Relaxed point defects in SnWO4 (Pnna)

Each is one defect in a periodic cell, named by the atoms that it adds and removes. Nearby atoms may have rearranged, and its site needn't be the most stable one. Unless it was free, the lattice is the bulk crystal's, which may come from another functional.

One interstitial Na atom (NaO64Sn16W16, charge +1), loosely relaxed in r2SCAN:
97
Lattice="11.2598 0 0 5.6299 0 -10.032 0 11.7166 0" pbc="T T T"
O 10.499 3.53 -10.009
O 16.215 3.547 -9.997
O 9.132 8.248 -10.025
O 11.99 8.282 -9.988
O 6.336 8.357 -9.985
O 14.771 1.283 -9.698
O 9.025 1.233 -9.533
O 10.602 10.495 -9.494
O 16.024 10.576 -9.419
Sn 7.149 0.1 -8.98
W 9.289 3.002 -8.8
W 14.983 2.986 -8.819
W 16.01 8.697 -8.83
W 10.298 8.816 -8.789
Sn 14.003 11.265 -8.652
Sn 6.998 5.855 -8.617
Sn 12.582 5.917 -8.605
Na 11.354 0.633 -8.446
O 14.605 4.639 -8.03
O 8.907 4.68 -8.046
O 5.039 7.044 -8.018
O 10.682 7.085 -8.017
O 7.617 2.383 -7.607
O 13.263 2.355 -7.641
O 14.74 9.253 -7.588
O 4.828 2.375 -7.525
O 10.435 2.449 -7.521
O 6.286 9.336 -7.471
O 9.117 9.329 -7.514
O 11.932 9.335 -7.45
O 6.141 4.631 -7.03
O 11.757 4.636 -7.043
O 7.83 7.082 -7.014
O 13.481 7.052 -6.975
Sn 4.162 5.834 -6.407
Sn 9.81 5.895 -6.439
W 6.499 2.932 -6.295
W 12.165 2.937 -6.327
W 7.496 8.781 -6.271
W 13.14 8.777 -6.259
Sn 4.311 0.035 -6.004
Sn 9.695 11.654 -6.025
O 11.807 1.215 -5.624
O 6.166 1.212 -5.513
O 7.874 10.484 -5.468
O 13.556 10.469 -5.514
O 7.733 3.443 -5.091
O 13.367 3.481 -5.121
O 9.182 8.206 -5.073
O 10.544 3.433 -4.98
O 4.89 3.473 -5.038
O 3.569 8.232 -5.027
O 6.358 8.242 -4.972
O 12.018 8.228 -4.954
O 3.346 1.222 -4.532
O 8.971 1.192 -4.453
O 5.083 10.507 -4.464
O 10.687 10.474 -4.549
Sn 12.657 0.028 -4.012
Sn 7.016 0.004 -3.844
W 9.323 2.943 -3.77
W 3.7 2.959 -3.78
W 4.71 8.773 -3.759
W 10.319 8.767 -3.801
Sn 6.971 5.852 -3.583
Sn 12.614 5.922 -3.627
O 8.951 4.638 -3.05
O 3.337 4.655 -3.057
O 5.05 7.09 -2.987
O 10.688 7.071 -3.028
O 2.031 2.421 -2.585
O 7.652 2.399 -2.555
O 9.119 9.286 -2.587
O 4.852 2.415 -2.536
O 10.454 2.388 -2.452
O 3.493 9.321 -2.522
O 6.317 9.347 -2.478
O 11.923 9.362 -2.481
O 11.772 4.647 -2.056
O 6.1 4.657 -2
O 2.181 7.113 -1.995
O 7.855 7.063 -2.004
Sn 4.201 5.821 -1.42
Sn 9.774 5.885 -1.446
Sn 10.055 0.113 -1.302
W 6.529 2.931 -1.251
W 0.891 2.982 -1.311
W 1.895 8.839 -1.296
W 7.51 8.79 -1.257
Sn 4.307 0.006 -1.133
O 0.583 1.239 -0.55
O 2.251 10.542 -0.559
O 7.975 10.456 -0.588
O 6.097 1.311 -0.543
O 2.093 3.508 -0.074
O 7.749 3.509 -0.052
O 9.191 8.18 -0.039

One interstitial Na atom (NaO64Sn16W16, charge -1), loosely relaxed in r2SCAN:
97
Lattice="11.2598 0 0 5.6299 0 -10.032 0 11.7166 0" pbc="T T T"
O 16.142 3.537 -10.008
O 10.593 3.553 -9.999
O 9.149 1.293 -9.677
O 14.661 1.25 -9.528
O 16.237 10.56 -9.459
O 10.426 10.621 -9.409
Sn 12.769 0.053 -8.977
W 9.369 2.98 -8.811
W 14.938 3.006 -8.793
W 10.548 8.708 -8.835
W 16.075 8.835 -8.806
Sn 6.992 5.923 -8.607
Sn 12.664 5.865 -8.604
Sn 8.393 11.188 -8.62
Na 5.792 0.663 -8.442
O 10.68 7.014 -8.052
O 8.99 4.64 -8.023
O 14.569 4.677 -8.027
O 5.064 7.064 -8.043
O 7.666 2.36 -7.608
O 13.29 2.388 -7.562
O 9.127 9.268 -7.6
O 4.838 2.45 -7.521
O 10.491 2.383 -7.522
O 6.345 9.309 -7.481
O 11.958 9.293 -7.518
O 14.742 9.305 -7.549
O 6.16 4.638 -7.044
O 11.799 4.63 -7.029
O 7.885 7.019 -6.978
O 13.492 7.03 -6.982
Sn 4.214 5.947 -6.429
Sn 9.809 5.879 -6.412
W 6.549 2.946 -6.306
W 12.148 2.939 -6.275
W 7.633 8.774 -6.266
W 13.291 8.784 -6.292
Sn 9.936 0.031 -5.988
Sn 4.084 11.657 -6.032
O 6.186 1.229 -5.606
O 11.806 1.232 -5.494
O 7.925 10.514 -5.529
O 13.5 10.537 -5.496
O 7.74 3.491 -5.085
O 13.365 3.466 -5.054
O 3.56 8.259 -5.057
O 4.928 3.46 -4.982
O 10.528 3.489 -5.031
O 6.367 8.243 -5.028
O 9.193 8.268 -5.03
O 11.968 8.286 -5.036
O 3.364 1.22 -4.469
O 8.988 1.241 -4.523
O 5.07 10.528 -4.536
O 10.729 10.568 -4.437
Sn 7.008 11.696 -3.994
W 3.716 2.95 -3.764
W 9.349 2.96 -3.768
W 4.832 8.782 -3.768
W 10.499 8.766 -3.797
Sn 12.653 11.679 -3.846
Sn 7.02 5.933 -3.619
Sn 12.649 5.871 -3.574
O 5.08 7.029 -3.057
O 3.35 4.639 -3.025
O 8.988 4.652 -3.034
O 10.696 7.051 -3.019
O 3.518 9.256 -2.59
O 9.151 9.305 -2.562
O 2.066 2.396 -2.529
O 4.863 2.389 -2.464
O 7.706 2.413 -2.539
O 10.519 2.415 -2.538
O 6.336 9.319 -2.542
O 11.996 9.309 -2.505
O 6.179 4.633 -2.058
O 11.761 4.653 -2.007
O 2.265 7.022 -1.976
O 7.837 7.057 -1.972
Sn 4.175 5.933 -1.427
Sn 9.853 5.865 -1.419
Sn 4.422 0.075 -1.276
W 6.537 2.978 -1.292
W 2.018 8.796 -1.255
W 7.714 8.84 -1.33
W 0.922 2.937 -1.249
Sn 9.934 11.715 -1.119
O 2.378 10.513 -0.612
O 7.874 10.59 -0.586
O 6.215 1.244 -0.531
O 0.479 1.322 -0.537
O 2.124 3.516 -0.031
O 7.723 3.514 -0.036
O 3.564 8.239 -0.025
O 0.713 8.329 -0.009
O 9.161 8.305 -0.019
O 6.325 8.388 -0.031

One interstitial Na atom (NaO64Sn16W16, atomic moments summing to 0.9 μB), loosely relaxed in r2SCAN:
97
Lattice="11.2598 0 0 5.6299 0 -10.032 0 11.7166 0" pbc="T T T"
O 10.494 3.533 -10.005
O 16.214 3.548 -9.994
O 11.942 8.285 -10.024
O 14.769 1.287 -9.689
O 9.018 1.238 -9.53
O 10.596 10.522 -9.474
O 16.021 10.595 -9.408
Sn 7.15 0.081 -8.979
W 9.286 3.007 -8.793
W 14.981 2.984 -8.812
W 16.074 8.7 -8.846
W 10.34 8.822 -8.797
Sn 6.998 5.86 -8.604
Sn 12.577 5.921 -8.6
Sn 13.995 11.226 -8.643
Na 11.367 0.645 -8.431
O 14.606 4.638 -8.026
O 8.909 4.678 -8.035
O 5.029 7.03 -8.033
O 10.671 7.074 -8.023
O 7.623 2.382 -7.592
O 13.267 2.358 -7.631
O 14.716 9.261 -7.609
O 4.833 2.376 -7.52
O 10.436 2.451 -7.517
O 6.292 9.304 -7.49
O 9.088 9.32 -7.54
O 11.935 9.316 -7.47
O 6.149 4.628 -7.025
O 11.761 4.634 -7.037
O 13.486 7.03 -6.976
O 7.841 7.052 -6.995
Sn 4.15 5.865 -6.408
Sn 9.803 5.928 -6.424
W 6.498 2.932 -6.284
W 12.163 2.938 -6.318
W 7.549 8.781 -6.28
W 13.186 8.776 -6.273
Sn 4.299 0.03 -5.995
Sn 9.686 11.655 -6.023
O 11.804 1.213 -5.624
O 6.165 1.214 -5.507
O 7.861 10.502 -5.476
O 13.544 10.486 -5.52
O 7.731 3.443 -5.075
O 13.362 3.479 -5.105
O 9.184 8.233 -5.072
O 10.546 3.434 -4.971
O 4.888 3.471 -5.032
O 3.557 8.246 -5.037
O 11.993 8.232 -5.003
O 6.332 8.252 -5.01
O 3.344 1.222 -4.523
O 5.088 10.529 -4.456
O 10.681 10.5 -4.543
O 8.974 1.196 -4.449
Sn 12.637 0.002 -4.006
W 9.323 2.943 -3.763
W 3.7 2.955 -3.772
W 4.765 8.768 -3.775
W 10.369 8.778 -3.782
Sn 7.003 11.697 -3.842
Sn 6.972 5.86 -3.577
Sn 12.614 5.937 -3.623
O 3.34 4.649 -3.047
O 8.956 4.633 -3.037
O 5.042 7.064 -3.008
O 10.687 7.051 -3.043
O 2.04 2.416 -2.565
O 3.473 9.309 -2.566
O 9.101 9.265 -2.602
O 4.857 2.41 -2.531
O 7.658 2.396 -2.542
O 6.315 9.317 -2.486
O 11.922 9.337 -2.518
O 10.458 2.382 -2.443
O 11.781 4.64 -2.059
O 6.102 4.652 -2
O 7.859 7.033 -1.991
O 2.185 7.081 -1.982
Sn 4.194 5.841 -1.421
Sn 9.766 5.917 -1.436
Sn 10.066 0.116 -1.286
W 0.889 2.985 -1.304
W 1.969 8.841 -1.318
W 6.529 2.932 -1.246
W 7.55 8.784 -1.248
Sn 4.305 0.003 -1.12
O 7.959 10.468 -0.595
O 2.238 10.565 -0.578
O 0.58 1.238 -0.538
O 6.091 1.315 -0.533
O 2.085 3.512 -0.057
O 7.745 3.511 -0.043
O 9.157 8.202 -0.031
O 3.49 8.279 -0.002
O 0.654 8.376 -0.015
